Relaxed structures from a DFT study of an adlayer of EtCp on Al/Ir-terminated IrAl(110)

They can include metastable forms and reference structures, such as a clean host or a free molecule. Learned potentials proposed many of the starting structures, and made any amorphous part.

A slab (Al56C28H36Ir56), relaxed in rev-vdW-DF2 with the first 56 atoms held:
176
Lattice="14.7277 0 0 -4.9092 12.1497 0 0 0 27.5" pbc="T T F"
Al 3.682 0 6
Al 11.046 0 6
Ir 1.227 0.868 6
Ir 8.591 0.868 6
Al 6.137 1.736 6
Al 13.5 1.736 6
Ir 3.682 2.603 6
Ir 11.046 2.603 6
Al 1.227 3.471 6
Al 8.591 3.471 6
Ir -1.227 4.339 6
Ir 6.137 4.339 6
Al 3.682 5.207 6
Al 11.046 5.207 6
Ir 1.227 6.075 6
Ir 8.591 6.075 6
Al -1.227 6.943 6
Al 6.137 6.943 6
Ir 3.682 7.811 6
Ir 11.046 7.811 6
Al 1.227 8.678 6
Al 8.591 8.678 6
Ir -1.227 9.546 6
Ir 6.137 9.546 6
Al -3.682 10.414 6
Al 3.682 10.414 6
Ir 1.227 11.282 6
Ir 8.591 11.282 6
Al 0 0 8.126
Al 7.364 0 8.126
Ir 4.909 0.868 8.126
Ir 12.273 0.868 8.126
Al 2.455 1.736 8.126
Al 9.819 1.736 8.126
Ir 0 2.603 8.126
Ir 7.364 2.603 8.126
Al 4.909 3.471 8.126
Al 12.273 3.471 8.126
Ir 2.455 4.339 8.126
Ir 9.819 4.339 8.126
Al 0 5.207 8.126
Al 7.364 5.207 8.126
Ir -2.455 6.075 8.126
Ir 4.909 6.075 8.126
Al 2.455 6.943 8.126
Al 9.819 6.943 8.126
Ir 0 7.811 8.126
Ir 7.364 7.811 8.126
Al -2.455 8.678 8.126
Al 4.909 8.678 8.126
Ir 2.455 9.546 8.126
Ir 9.819 9.546 8.126
Al 0 10.414 8.126
Al 7.364 10.414 8.126
Ir -2.455 11.282 8.126
Ir 4.909 11.282 8.126
Ir 1.25 0.832 10.198
Ir 8.569 0.897 10.212
Ir 3.713 2.574 10.196
Ir 11.02 2.638 10.239
Al 1.228 3.473 10.213
Ir 6.169 4.302 10.215
Ir -1.267 4.372 10.249
Ir 8.611 6.049 10.203
Ir 1.201 6.124 10.24
Al 6.137 6.948 10.22
Ir 3.645 7.846 10.244
Ir 11.043 7.811 10.224
Ir -1.223 9.544 10.202
Ir 6.139 9.546 10.187
Ir 8.625 11.234 10.22
Ir 1.231 11.28 10.201
Al 6.138 12.147 10.22
Al 3.686 0.006 10.273
Al 6.141 1.741 10.288
Al 13.498 1.731 10.257
Al 8.584 3.465 10.302
Al 3.678 5.212 10.254
Al 11.045 5.201 10.298
Al -1.234 6.942 10.298
Al 1.231 8.683 10.305
Al 8.588 8.677 10.286
Al -3.692 10.406 10.287
Al 3.692 10.418 10.279
Ir 12.255 0.785 12.225
Ir 0.064 2.598 12.227
Ir 2.428 4.298 12.225
Ir 4.968 6.089 12.226
Ir 7.338 7.781 12.263
Al -2.426 8.636 12.335
Al -0.03 10.479 12.345
Ir 4.957 11.303 12.265
Ir 4.958 0.883 12.369
Al 2.478 1.722 12.418
Al 9.83 1.714 12.424
Ir 9.821 4.35 12.4
Al 0.01 5.202 12.385
Al 7.367 5.211 12.421
Ir 12.193 6.062 12.435
Al 9.749 6.986 12.375
Ir 0.014 7.864 12.42
Al 4.924 8.697 12.413
Ir 2.42 9.56 12.425
Ir -2.477 11.26 12.352
Al 2.521 12.112 12.358
Al 14.692 0.062 12.502
Ir 7.309 2.581 12.458
Al 4.835 3.516 12.459
Ir 9.876 9.565 12.474
Al 7.369 10.374 12.455
Al 12.366 3.312 12.579
Al 2.559 6.819 12.631
C 10.508 3.802 14.444
C 10.029 5.169 14.437
C 11.236 6.059 14.45
C 0.262 8.764 14.439
C 1.486 9.631 14.441
C -3.741 9.712 14.437
C 5.401 1.229 14.505
C 6.847 1.633 14.456
C 12.403 5.205 14.478
C 0.716 7.391 14.498
C -2.882 10.941 14.476
C 12.004 3.761 14.561
H 5.069 5.545 14.621
C 2.202 7.346 14.591
C 2.651 8.772 14.553
C 6.918 3.055 14.694
H 7.626 0.949 14.811
H -3.316 8.773 14.809
C 9.619 10.07 14.751
H -0.198 2.613 14.879
H 9.928 2.994 14.901
H 9.111 5.491 14.934
H -0.653 9.097 14.937
H 1.462 10.61 14.93
C -3.8 11.999 14.921
H 5.162 0.302 15.042
C 4.71 2.445 14.972
H -1.409 5.529 14.972
H 0.118 6.612 14.968
H 11.194 7.006 14.99
H 8.491 8.235 14.97
H -1.924 10.867 15.006
C 9.643 11.518 15.032
H 1.413 0.881 15.099
C 5.574 3.513 15.089
H 7.816 3.544 15.068
H 4.725 8.548 15.088
H 6.797 10.145 15.148
H 4.15 10.22 15.09
H 3.642 2.489 15.197
H 8.765 12.105 15.299
H 2.643 6.692 15.351
C 3.862 9.188 15.355
C 5.215 4.897 15.527
C 8.706 9.148 15.548
H 12.185 1.894 15.581
C 12.548 2.93 15.713
C -0.66 2.928 15.835
H 7.18 5.782 15.869
H 4.228 4.863 16.02
C 7.393 9.78 16.001
H -0.261 3.928 16.068
C 6.249 5.577 16.423
H 9.272 8.836 16.448
H 6.784 9.037 16.537
H -0.326 2.244 16.631
H 12.108 3.292 16.667
H 7.562 10.631 16.678
H 5.87 6.546 16.779
C 3.603 9.079 16.865
H 3.37 8.046 17.163
H 2.755 9.714 17.163
H 6.501 4.962 17.3
H 4.486 9.407 17.433

A slab (Al56C28H36Ir56), relaxed in rev-vdW-DF2 with the first 56 atoms held:
176
Lattice="14.7277 0 0 -4.9092 12.1497 0 0 0 27.5" pbc="T T F"
Al 3.682 0 6
Al 11.046 0 6
Ir 1.227 0.868 6
Ir 8.591 0.868 6
Al 6.137 1.736 6
Al 13.5 1.736 6
Ir 3.682 2.603 6
Ir 11.046 2.603 6
Al 1.227 3.471 6
Al 8.591 3.471 6
Ir -1.227 4.339 6
Ir 6.137 4.339 6
Al 3.682 5.207 6
Al 11.046 5.207 6
Ir 1.227 6.075 6
Ir 8.591 6.075 6
Al -1.227 6.943 6
Al 6.137 6.943 6
Ir 3.682 7.811 6
Ir 11.046 7.811 6
Al 1.227 8.678 6
Al 8.591 8.678 6
Ir -1.227 9.546 6
Ir 6.137 9.546 6
Al -3.682 10.414 6
Al 3.682 10.414 6
Ir 1.227 11.282 6
Ir 8.591 11.282 6
Al 0 0 8.126
Al 7.364 0 8.126
Ir 4.909 0.868 8.126
Ir 12.273 0.868 8.126
Al 2.455 1.736 8.126
Al 9.819 1.736 8.126
Ir 0 2.603 8.126
Ir 7.364 2.603 8.126
Al 4.909 3.471 8.126
Al 12.273 3.471 8.126
Ir 2.455 4.339 8.126
Ir 9.819 4.339 8.126
Al 0 5.207 8.126
Al 7.364 5.207 8.126
Ir -2.455 6.075 8.126
Ir 4.909 6.075 8.126
Al 2.455 6.943 8.126
Al 9.819 6.943 8.126
Ir 0 7.811 8.126
Ir 7.364 7.811 8.126
Al -2.455 8.678 8.126
Al 4.909 8.678 8.126
Ir 2.455 9.546 8.126
Ir 9.819 9.546 8.126
Al 0 10.414 8.126
Al 7.364 10.414 8.126
Ir -2.455 11.282 8.126
Ir 4.909 11.282 8.126
Ir 1.247 0.835 10.21
Ir 8.605 0.83 10.204
Ir 3.682 2.604 10.195
Ir 11.044 2.608 10.197
Ir -1.239 4.371 10.207
Ir 6.116 4.37 10.207
Ir 1.252 6.045 10.21
Ir 8.621 6.04 10.25
Ir 3.71 7.775 10.225
Ir 11.066 7.771 10.243
Al 1.229 8.677 10.247
Ir -1.251 9.579 10.225
Ir 6.112 9.582 10.225
Ir 1.205 11.31 10.208
Ir 8.569 11.315 10.204
Al 6.147 1.739 10.254
Al 13.517 1.744 10.258
Al 1.214 3.465 10.261
Al 8.58 3.459 10.261
Al 3.68 5.211 10.298
Al 11.046 5.21 10.296
Al -1.215 6.948 10.275
Al 6.143 6.944 10.264
Al 8.593 8.677 10.253
Al -3.686 10.413 10.259
Al 3.671 10.407 10.274
Al -1.223 12.146 10.295
Al 6.142 12.148 10.283
Ir 9.831 9.574 12.248
Al 9.767 1.751 12.325
Ir 0.004 2.604 12.278
Ir 7.347 2.586 12.27
Ir 0.014 7.828 12.264
Ir 7.332 7.826 12.258
Ir 2.448 9.529 12.26
Al 14.706 0.008 12.422
Ir 4.886 0.859 12.378
Ir 12.252 0.852 12.364
Al 2.418 1.78 12.352
Al 4.942 3.424 12.354
Al 12.322 3.414 12.353
Ir 2.48 4.348 12.38
Ir 9.867 4.3 12.386
Al 0.026 5.218 12.417
Al 7.369 5.19 12.385
Ir 4.876 6.041 12.446
Ir 12.255 6.026 12.415
Al -2.441 8.676 12.4
Al 4.892 8.681 12.418
Ir -2.415 11.317 12.432
Ir 4.951 11.311 12.42
Al 2.427 12.128 12.422
Al 2.41 6.979 12.548
Al 7.414 10.383 12.528
Al 9.75 7.052 12.639
Al 0.049 10.377 12.552
C 2.867 0.178 14.397
C 10.203 0.183 14.377
C 10.804 4.19 14.389
C 4.504 5.008 14.404
C 9.636 5.041 14.443
C 12.018 5.077 14.413
C 4.289 0.664 14.518
C 11.615 0.7 14.484
C 3.082 4.528 14.519
C 11.543 6.444 14.479
C 10.044 6.475 14.611
C -2.03 10.9 14.63
C 5.344 10.909 14.627
H 9.367 0.798 14.736
H 5.326 4.364 14.74
C 4.507 6.431 14.66
H 2.045 0.811 14.752
H 7.09 0.094 14.949
H 10.823 3.219 14.885
H -1.796 4.739 14.906
H 8.719 4.682 14.916
H 14.373 0.368 14.994
H 4.435 1.629 15.02
H 11.756 1.663 14.987
H 2.928 3.563 15.017
H 0.347 4.945 14.969
H 5.383 6.964 15.026
H -2.594 7.223 14.97
H 7.583 7.641 15.016
H -2.898 10.35 14.984
H 4.486 10.341 14.985
C 2.344 5.671 15.097
C 3.155 6.785 15.111
H 0.127 7.452 15.127
C -0.679 10.551 15.084
C 6.704 10.598 15.089
C 0.122 11.673 15.093
C 7.473 11.743 15.078
H 9.702 10.041 15.333
H -0.393 9.562 15.436
H 2.189 9.774 15.396
H 2.872 7.774 15.466
H 7.011 9.627 15.467
C 0.97 5.534 15.672
C 1.486 11.796 15.69
C 8.812 11.965 15.701
C 9.514 7.146 15.863
C 7.992 7.194 15.944
H 9.928 8.162 15.924
H 7.556 6.187 16.037
C 0.276 6.841 16.036
C 2.062 10.491 16.226
C 9.502 10.704 16.192
H 6.336 0.403 16.497
H 13.571 0.522 16.541
H -0.707 6.65 16.491
H 1.055 4.886 16.567
H 3.041 10.658 16.699
H -4.273 10.937 16.688
H 9.905 6.605 16.754
H 0.871 7.425 16.754
H 7.649 7.78 16.811
H 8.874 10.155 16.909
H 1.398 10.038 16.977

A slab (Al56C28H36Ir56), relaxed in rev-vdW-DF2 with the first 56 atoms held:
176
Lattice="14.7277 0 0 -4.9092 12.1497 0 0 0 27.5" pbc="T T F"
Al 3.682 0 6
Al 11.046 0 6
Ir 1.227 0.868 6
Ir 8.591 0.868 6
Al 6.137 1.736 6
Al 13.5 1.736 6
Ir 3.682 2.603 6
Ir 11.046 2.603 6
Al 1.227 3.471 6
Al 8.591 3.471 6
Ir -1.227 4.339 6
Ir 6.137 4.339 6
Al 3.682 5.207 6
Al 11.046 5.207 6
Ir 1.227 6.075 6
Ir 8.591 6.075 6
Al -1.227 6.943 6
Al 6.137 6.943 6
Ir 3.682 7.811 6
Ir 11.046 7.811 6
Al 1.227 8.678 6
Al 8.591 8.678 6
Ir -1.227 9.546 6
Ir 6.137 9.546 6
Al -3.682 10.414 6
Al 3.682 10.414 6
Ir 1.227 11.282 6
Ir 8.591 11.282 6
Al 0 0 8.126
Al 7.364 0 8.126
Ir 4.909 0.868 8.126
Ir 12.273 0.868 8.126
Al 2.455 1.736 8.126
Al 9.819 1.736 8.126
Ir 0 2.603 8.126
Ir 7.364 2.603 8.126
Al 4.909 3.471 8.126
Al 12.273 3.471 8.126
Ir 2.455 4.339 8.126
Ir 9.819 4.339 8.126
Al 0 5.207 8.126
Al 7.364 5.207 8.126
Ir -2.455 6.075 8.126
Ir 4.909 6.075 8.126
Al 2.455 6.943 8.126
Al 9.819 6.943 8.126
Ir 0 7.811 8.126
Ir 7.364 7.811 8.126
Al -2.455 8.678 8.126
Al 4.909 8.678 8.126
Ir 2.455 9.546 8.126
Ir 9.819 9.546 8.126
Al 0 10.414 8.126
Al 7.364 10.414 8.126
Ir -2.455 11.282 8.126
Ir 4.909 11.282 8.126
Ir 1.207 0.898 10.208
Ir 8.571 0.898 10.207
Ir 3.701 2.574 10.21
Ir 11.065 2.574 10.21
Ir -1.227 4.339 10.204
Ir 6.137 4.339 10.204
Ir 1.209 6.104 10.21
Ir 8.573 6.104 10.21
Ir 3.702 7.78 10.208
Ir 11.066 7.78 10.208
Ir -1.201 9.51 10.22
Ir 6.163 9.51 10.22
Al -3.682 10.414 10.242
Al 3.682 10.414 10.243
Ir 1.202 11.317 10.22
Ir 8.565 11.318 10.22
Al 6.14 1.733 10.299
Al 13.504 1.734 10.299
Al 1.241 3.478 10.266
Al 8.605 3.478 10.266
Al 3.668 5.2 10.266
Al 11.032 5.2 10.266
Al -1.23 6.945 10.299
Al 6.134 6.945 10.299
Al 1.236 8.68 10.272
Al 8.6 8.68 10.272
Al -1.236 12.148 10.272
Al 6.128 12.148 10.271
Ir 2.455 4.339 12.285
Ir 9.819 4.339 12.284
Ir 2.464 9.559 12.251
Ir 9.828 9.559 12.251
Ir -2.463 11.269 12.251
Ir 4.901 11.269 12.251
Ir 4.936 0.895 12.433
Ir 12.298 0.896 12.433
Al 2.431 1.731 12.416
Al 9.794 1.731 12.416
Ir -0.022 2.583 12.389
Ir 7.341 2.584 12.388
Al 4.874 3.52 12.362
Al 12.238 3.52 12.362
Al 0.036 5.158 12.363
Al 7.399 5.158 12.362
Ir -2.432 6.094 12.389
Ir 4.932 6.094 12.388
Al 2.479 6.947 12.416
Al 9.843 6.947 12.416
Ir -0.025 7.782 12.433
Ir 7.339 7.782 12.433
Al 0 10.414 12.4
Al 7.364 10.414 12.4
Al -2.493 8.726 12.528
Al 4.871 8.726 12.529
Al -4.87 12.102 12.528
Al 2.494 12.102 12.528
C 5.35 1.896 14.409
C 12.712 1.898 14.409
C -0.438 6.778 14.408
C 6.927 6.779 14.408
C -0.575 2.307 14.537
C 6.789 2.309 14.536
C -1.878 6.369 14.537
C 5.488 6.368 14.536
C 5.274 0.472 14.647
C 12.631 0.475 14.645
C -0.357 8.201 14.646
C 7.005 8.202 14.646
H 4.559 2.577 14.743
H 11.923 2.583 14.742
H 0.351 6.094 14.741
H 7.717 6.096 14.741
H 2.197 0.792 14.762
H 9.567 0.805 14.764
H 2.713 7.877 14.763
H 10.077 7.877 14.762
H -0.382 3.26 15.042
H 6.978 3.264 15.04
H -2.071 5.415 15.041
H 5.297 5.413 15.04
H 0.549 8.694 15.004
H 7.909 8.697 15.004
H -0.538 12.126 15.004
H 6.816 12.132 15.003
C 13.962 0.048 15.09
C 6.607 0.051 15.091
C 0.106 1.117 15.092
C 7.474 1.124 15.093
C -2.559 7.558 15.093
C 4.804 7.554 15.093
C -1.688 8.628 15.092
C 5.673 8.626 15.092
H 2.003 3.204 15.437
H 9.365 3.219 15.429
H 2.911 5.462 15.426
H 10.277 5.467 15.443
H -1.932 9.636 15.43
H 5.427 9.633 15.432
H 1.945 11.193 15.43
H 9.296 11.189 15.428
C 1.516 1.087 15.594
C 8.884 1.1 15.595
C 3.394 7.58 15.594
C 10.759 7.587 15.594
C 1.989 2.408 16.2
C 9.353 2.426 16.196
C 2.923 6.253 16.194
C 10.289 6.265 16.204
H 1.607 0.266 16.325
H 8.979 0.283 16.33
H 3.301 8.396 16.33
H 10.665 8.409 16.324
H 3.008 2.308 16.603
H 10.372 2.332 16.601
H 1.905 6.349 16.598
H 9.27 6.363 16.608
H 1.331 2.731 17.021
H 8.693 2.751 17.015
H 3.583 5.927 17.013
H 10.948 5.946 17.026

A slab (Al56C35H45Ir56), relaxed in rev-vdW-DF2 with the first 56 atoms held:
192
Lattice="14.7277 0 0 -4.9092 12.1497 0 0 0 27.5" pbc="T T F"
Al 3.682 0 6
Al 11.046 0 6
Ir 1.227 0.868 6
Ir 8.591 0.868 6
Al 6.137 1.736 6
Al 13.5 1.736 6
Ir 3.682 2.603 6
Ir 11.046 2.603 6
Al 1.227 3.471 6
Al 8.591 3.471 6
Ir -1.227 4.339 6
Ir 6.137 4.339 6
Al 3.682 5.207 6
Al 11.046 5.207 6
Ir 1.227 6.075 6
Ir 8.591 6.075 6
Al -1.227 6.943 6
Al 6.137 6.943 6
Ir 3.682 7.811 6
Ir 11.046 7.811 6
Al 1.227 8.678 6
Al 8.591 8.678 6
Ir -1.227 9.546 6
Ir 6.137 9.546 6
Al -3.682 10.414 6
Al 3.682 10.414 6
Ir 1.227 11.282 6
Ir 8.591 11.282 6
Al 0 0 8.126
Al 7.364 0 8.126
Ir 4.909 0.868 8.126
Ir 12.273 0.868 8.126
Al 2.455 1.736 8.126
Al 9.819 1.736 8.126
Ir 0 2.603 8.126
Ir 7.364 2.603 8.126
Al 4.909 3.471 8.126
Al 12.273 3.471 8.126
Ir 2.455 4.339 8.126
Ir 9.819 4.339 8.126
Al 0 5.207 8.126
Al 7.364 5.207 8.126
Ir -2.455 6.075 8.126
Ir 4.909 6.075 8.126
Al 2.455 6.943 8.126
Al 9.819 6.943 8.126
Ir 0 7.811 8.126
Ir 7.364 7.811 8.126
Al -2.455 8.678 8.126
Al 4.909 8.678 8.126
Ir 2.455 9.546 8.126
Ir 9.819 9.546 8.126
Al 0 10.414 8.126
Al 7.364 10.414 8.126
Ir -2.455 11.282 8.126
Ir 4.909 11.282 8.126
Ir 1.259 0.84 10.189
Ir 8.576 0.885 10.183
Al 13.493 1.744 10.243
Ir 3.72 2.565 10.223
Ir 11.015 2.645 10.237
Al 1.236 3.485 10.22
Ir 6.157 4.311 10.201
Ir -1.266 4.375 10.23
Ir 1.195 6.114 10.218
Ir 8.58 6.081 10.211
Ir 3.666 7.828 10.199
Ir 6.156 9.51 10.206
Ir 8.616 11.245 10.189
Ir 1.226 11.29 10.208
Al 6.135 12.144 10.221
Al 3.687 0.008 10.305
Al 6.139 1.734 10.29
Al 8.586 3.478 10.283
Al 3.679 5.211 10.259
Al 11.036 5.211 10.288
Al 6.118 6.934 10.271
Al -1.243 6.955 10.317
Ir 11.051 7.827 10.254
Al 1.224 8.675 10.272
Al 8.584 8.677 10.298
Ir -1.241 9.551 10.262
Al -3.669 10.414 10.3
Al 3.71 10.411 10.257
Ir 12.25 0.804 12.221
Ir 0.061 2.616 12.21
Al 14.669 0.071 12.339
Ir 2.449 4.331 12.251
Ir 4.897 6.073 12.27
Al 9.767 6.985 12.328
Ir 2.453 9.503 12.332
Al -0.031 10.461 12.314
Ir 4.93 11.308 12.252
Al 2.513 12.083 12.342
Al 9.812 1.722 12.391
Al 2.483 1.781 12.426
Ir 7.329 2.608 12.366
Ir 9.797 4.382 12.401
Al 0.022 5.192 12.402
Al 7.338 5.192 12.404
Ir 12.209 6.019 12.406
Ir 0.053 7.811 12.418
Ir 7.318 7.786 12.415
Ir 9.83 9.595 12.399
Al 7.34 10.404 12.409
Ir -2.513 11.344 12.427
Ir 4.979 0.912 12.46
Al 4.875 3.533 12.49
Al 2.502 6.877 12.549
Al 4.892 8.704 12.46
Al 12.361 3.331 12.551
Al -2.41 8.592 12.662
C 0.516 9.015 14.332
C 6.213 0.745 14.352
C 10.076 5.173 14.447
C 11.332 5.996 14.448
C 1.991 9.216 14.45
C 9.97 10.566 14.397
C 7.196 1.88 14.461
C 11.964 3.662 14.546
C 10.477 3.781 14.45
C 12.441 5.072 14.466
C 10.47 9.213 14.481
C -2.399 10.661 14.501
C -3.581 11.499 14.451
C 7.233 7.824 14.63
C -2.761 9.209 14.595
H -0.166 9.827 14.604
C 0.209 7.648 14.67
H 1.614 11.886 14.654
H 0.398 1.274 14.819
C 4.926 1.259 14.758
H 8.302 7.656 14.831
H 9.026 10.875 14.85
H 8.181 1.617 14.867
H 9.841 3.011 14.896
H -1.322 5.329 14.906
H 9.177 5.531 14.957
H 11.37 6.944 14.983
H -0.774 7.343 15.021
C 2.476 7.936 15.006
H 9.883 8.445 14.984
H 2.333 10.114 14.982
H 7.145 10.082 14.983
H -1.524 11.032 15.042
H 4.123 0.618 15.116
C 6.446 2.94 15.14
H 1.165 4.919 15.11
C 1.188 0.631 15.25
H 2.116 1.222 15.17
H 6.525 5.732 15.181
C 1.444 7.044 15.177
C 6.74 9.095 15.21
C 5.127 2.598 15.309
H 3.159 3.417 15.338
C 6.41 6.803 15.32
H 3.517 7.742 15.257
H 12.276 1.717 15.409
H 4.919 11.431 15.385
H -1.07 2.803 15.528
H 6.902 3.878 15.458
H -2.363 8.697 15.486
C 12.557 2.765 15.62
C 1.497 5.702 15.823
C 4.062 3.402 15.976
H 4.4 4.449 16.05
H 2.544 5.469 16.058
C 5.738 8.856 16.115
C 5.56 7.414 16.197
C 5.157 11.31 16.456
H 6.202 11.632 16.596
C 0.871 0.347 16.724
H 3.877 9.604 16.838
H 9.736 11.958 16.832
H -0.403 5.89 16.913
H 4.854 6.914 16.864
C 4.951 9.862 16.901
C 12.137 3.146 17.045
H 4.518 11.995 17.035
C 0.65 5.631 17.103
H 11.047 3.057 17.177
H -3.252 11.883 17.192
H 0.79 1.289 17.287
H 3.388 1.817 17.33
H 12.417 4.184 17.282
C 3.707 2.869 17.372
H 0.668 4.615 17.526
H 12.617 2.49 17.789
H 2.888 3.45 17.823
H 1.03 6.329 17.864
H 4.578 2.925 18.042
H 5.203 9.759 17.973

A slab (Al56C35H45Ir56), relaxed in rev-vdW-DF2 with the first 56 atoms held:
192
Lattice="14.7277 0 0 -4.9092 12.1497 0 0 0 27.5" pbc="T T F"
Al 3.682 0 6
Al 11.046 0 6
Ir 1.227 0.868 6
Ir 8.591 0.868 6
Al 6.137 1.736 6
Al 13.5 1.736 6
Ir 3.682 2.603 6
Ir 11.046 2.603 6
Al 1.227 3.471 6
Al 8.591 3.471 6
Ir -1.227 4.339 6
Ir 6.137 4.339 6
Al 3.682 5.207 6
Al 11.046 5.207 6
Ir 1.227 6.075 6
Ir 8.591 6.075 6
Al -1.227 6.943 6
Al 6.137 6.943 6
Ir 3.682 7.811 6
Ir 11.046 7.811 6
Al 1.227 8.678 6
Al 8.591 8.678 6
Ir -1.227 9.546 6
Ir 6.137 9.546 6
Al -3.682 10.414 6
Al 3.682 10.414 6
Ir 1.227 11.282 6
Ir 8.591 11.282 6
Al 0 0 8.126
Al 7.364 0 8.126
Ir 4.909 0.868 8.126
Ir 12.273 0.868 8.126
Al 2.455 1.736 8.126
Al 9.819 1.736 8.126
Ir 0 2.603 8.126
Ir 7.364 2.603 8.126
Al 4.909 3.471 8.126
Al 12.273 3.471 8.126
Ir 2.455 4.339 8.126
Ir 9.819 4.339 8.126
Al 0 5.207 8.126
Al 7.364 5.207 8.126
Ir -2.455 6.075 8.126
Ir 4.909 6.075 8.126
Al 2.455 6.943 8.126
Al 9.819 6.943 8.126
Ir 0 7.811 8.126
Ir 7.364 7.811 8.126
Al -2.455 8.678 8.126
Al 4.909 8.678 8.126
Ir 2.455 9.546 8.126
Ir 9.819 9.546 8.126
Al 0 10.414 8.126
Al 7.364 10.414 8.126
Ir -2.455 11.282 8.126
Ir 4.909 11.282 8.126
Ir 1.256 0.837 10.185
Ir 8.572 0.893 10.195
Al 13.491 1.742 10.24
Ir 3.728 2.57 10.237
Ir 11.017 2.647 10.238
Al 1.233 3.479 10.207
Ir 6.155 4.3 10.236
Ir -1.268 4.375 10.228
Ir 1.195 6.117 10.215
Ir 8.583 6.08 10.212
Ir 3.664 7.831 10.197
Ir 6.159 9.506 10.204
Ir 8.618 11.241 10.19
Ir 1.23 11.283 10.197
Al 6.135 12.144 10.217
Al 3.685 0.002 10.286
Al 6.138 1.737 10.294
Al 8.585 3.474 10.285
Al 3.684 5.205 10.259
Al 11.037 5.211 10.287
Al 6.123 6.935 10.259
Al -1.241 6.954 10.316
Ir 11.053 7.826 10.254
Al 1.226 8.676 10.269
Al 8.588 8.676 10.303
Ir -1.242 9.545 10.262
Al -3.669 10.411 10.3
Al 3.712 10.413 10.253
Ir 12.255 0.799 12.219
Ir 0.051 2.615 12.204
Ir 2.417 4.332 12.229
Ir 4.945 11.296 12.247
Al 14.673 0.071 12.34
Ir 4.912 6.091 12.256
Al 9.773 6.985 12.332
Ir 2.456 9.513 12.332
Al -0.02 10.448 12.311
Ir 4.987 0.847 12.409
Al 9.833 1.714 12.386
Al 2.474 1.774 12.385
Ir 7.359 2.557 12.402
Ir 9.8 4.383 12.404
Al 0.004 5.191 12.395
Al 7.343 5.195 12.376
Ir 12.213 6.02 12.408
Ir 0.061 7.815 12.42
Ir 7.33 7.785 12.422
Ir 9.845 9.592 12.408
Al 7.353 10.399 12.407
Ir -2.512 11.349 12.418
Al 2.523 12.072 12.353
Al 2.51 6.883 12.511
Al 4.9 8.705 12.459
Al 12.363 3.324 12.567
Al 4.801 3.584 12.734
Al -2.396 8.596 12.663
C 6.026 0.695 14.393
C 7.231 1.593 14.398
C 10.076 5.191 14.447
C 11.337 6.007 14.449
C 0.542 8.963 14.359
C 2.014 9.201 14.45
C 10 10.565 14.409
C -3.562 11.513 14.449
C 4.858 1.546 14.486
C 6.75 2.957 14.49
C 10.467 3.796 14.458
C 12.44 5.074 14.472
C 10.52 9.221 14.494
C -2.364 10.694 14.496
C 11.954 3.668 14.557
C 7.278 7.853 14.637
C -2.712 9.236 14.597
C 5.253 2.984 14.657
C 0.279 7.581 14.665
H -0.16 9.748 14.653
H 8.356 7.751 14.819
H 0.315 1.22 14.864
H 8.165 1.251 14.852
H 9.827 3.029 14.905
H -1.322 5.324 14.913
H 9.055 10.86 14.871
H 1.163 11.861 14.87
H 3.957 1.189 14.989
H 7.365 3.724 14.97
H 1.324 4.86 14.972
H 9.179 5.561 14.954
H 11.383 6.953 14.985
H -0.688 7.245 15.035
C 2.545 7.919 14.959
H 9.948 8.445 15.002
H 2.345 10.101 14.985
H 7.07 10.107 14.961
H -1.486 11.093 15.014
H 2.047 1.31 15.087
C 1.543 6.99 15.119
C 1.181 0.646 15.242
H 6.714 5.731 15.241
H 3.597 7.745 15.184
C 6.722 9.102 15.205
H 12.244 1.73 15.44
C 6.524 6.796 15.351
H 4.786 11.332 15.373
H -1.086 2.798 15.539
H -2.297 8.717 15.476
C 12.541 2.777 15.637
C 1.67 5.622 15.701
H 3.604 3.475 15.912
C 4.696 3.638 15.912
H 4.839 4.729 15.861
H 2.735 5.412 15.863
C 5.743 8.819 16.124
C 5.643 7.371 16.223
C 5.039 11.241 16.444
H 6.067 11.621 16.566
C 1.005 0.367 16.74
H -0.176 5.662 16.894
H 4.967 6.845 16.9
H 3.858 9.476 16.872
C 4.917 9.791 16.912
H -4.793 11.895 16.931
C 0.899 5.459 17.019
H 4.372 11.9 17.021
C 12.136 3.182 17.06
C 5.292 3.093 17.216
H 11.045 3.116 17.199
H -3.03 11.989 17.152
H 0.88 1.31 17.293
H 5.147 2.003 17.297
H 6.374 3.289 17.277
H 12.437 4.218 17.283
H 0.999 4.431 17.4
H 12.608 2.526 17.81
H 1.279 6.15 17.787
H 5.195 9.717 17.98
H 4.82 3.56 18.095
